Relaxed structures: R-3m RbTbSe2(10-14) on P63/mmc MnTe(10-12)

1 cell of RbTbSe2(10-14) on 1 of MnTe(10-12), with [1-210] along [1-210]; the film is strained by +4.5% and −2.4% in the plane and −0.4% along its normal. The learned potential PET-MAD placed the film on the substrate, for up to three pairs of terminations. DFT then relaxed up to 6 Å on each side of the interface, with the rest of the substrate held and the rest of the film rigid, and the same atoms of each slab alone.

The interface (20 Mn, 6 Rb, 12 Se, 6 Tb and 20 Te atoms), relaxed in r2SCAN+rVV10:
64
Lattice="4.1127 0 0 0 9.6915 0 0 0 56" pbc="T T F"
Te 2.058 2.885 7.223
Mn 0.001 1.053 7.863
Mn 2.054 5.636 8.028
Te 2.057 8.469 7.987
Te 0.001 5.329 9.911
Mn 2.057 3.224 10.166
Mn 0.002 8.206 10.192
Te 0.002 1.311 10.729
Te 2.056 7.89 12.415
Mn 2.056 1.058 12.818
Mn 0 5.904 12.818
Te 2.056 3.917 13.22
Te 0 0.817 14.83
Mn 0 3.676 15.233
Mn 2.056 8.522 15.233
Te 0 6.535 15.635
Te 2.056 3.435 17.245
Mn 0 1.448 17.648
Mn 2.056 6.294 17.648
Te 2.056 9.153 18.05
Te 0 6.052 19.66
Mn 2.056 4.066 20.063
Mn 0 8.912 20.063
Te 0 2.079 20.465
Te 2.056 8.67 22.076
Mn 2.056 1.838 22.478
Mn 0 6.684 22.478
Te 2.056 4.697 22.88
Te 0 1.597 24.49
Mn 0 4.456 24.893
Mn 2.056 9.302 24.893
Te 4.111 7.325 25.347
Te 2.062 4.18 26.872
Mn 4.067 2.117 27.367
Mn 2.042 7.049 27.429
Te 1.965 0.171 27.885
Te 4.077 6.819 29.529
Mn 2.147 4.717 29.611
Mn 3.678 0.017 30.084
Te 0.093 2.864 30.118
Se 2.552 0.063 32.496
Rb 0.499 6.786 32.98
Tb 0.447 2.089 33.105
Se 2.489 4.06 33.337
Se 0.424 1.971 35.968
Rb 2.484 8.848 36.065
Tb 2.48 4.037 36.174
Se 0.421 6.06 36.346
Se 2.475 4.047 39.054
Rb 0.416 1.218 39.247
Tb 0.417 6.061 39.244
Se 2.472 8.079 39.438
Se 0.419 6.047 42.15
Rb 2.473 3.218 42.342
Tb 2.474 8.062 42.339
Se 0.415 0.387 42.534
Se 2.475 8.049 45.267
Tb 0.417 0.345 45.448
Se 2.472 2.401 45.508
Rb 0.418 5.274 45.455
Se 0.418 0.482 48.332
Tb 2.472 2.526 48.265
Se 0.416 4.393 48.719
Rb 2.479 7.313 48.734

The strained slab of R-3m RbTbSe2(10-14) alone (6 Rb, 12 Se and 6 Tb atoms), relaxed in r2SCAN+rVV10:
24
Lattice="4.1127 0 0 0 9.6915 0 0 0 30.24" pbc="T T F"
Se 2.472 0.038 7.199
Rb 0.413 6.802 7.174
Se 2.469 3.952 7.584
Tb 0.414 1.909 7.656
Se 0.413 2.027 10.414
Tb 2.468 4.084 10.474
Rb 2.474 8.851 10.47
Se 0.411 6.072 10.653
Se 2.47 4.043 13.387
Rb 0.411 1.214 13.58
Tb 0.412 6.058 13.577
Se 2.466 8.075 13.771
Se 0.413 6.043 16.482
Rb 2.467 3.214 16.675
Tb 2.468 8.057 16.672
Se 0.41 0.383 16.866
Se 2.469 8.045 19.6
Tb 0.412 0.341 19.781
Se 2.467 2.397 19.841
Rb 0.412 5.269 19.788
Tb 2.466 2.522 22.598
Se 0.413 0.478 22.665
Se 0.41 4.389 23.052
Rb 2.473 7.309 23.067
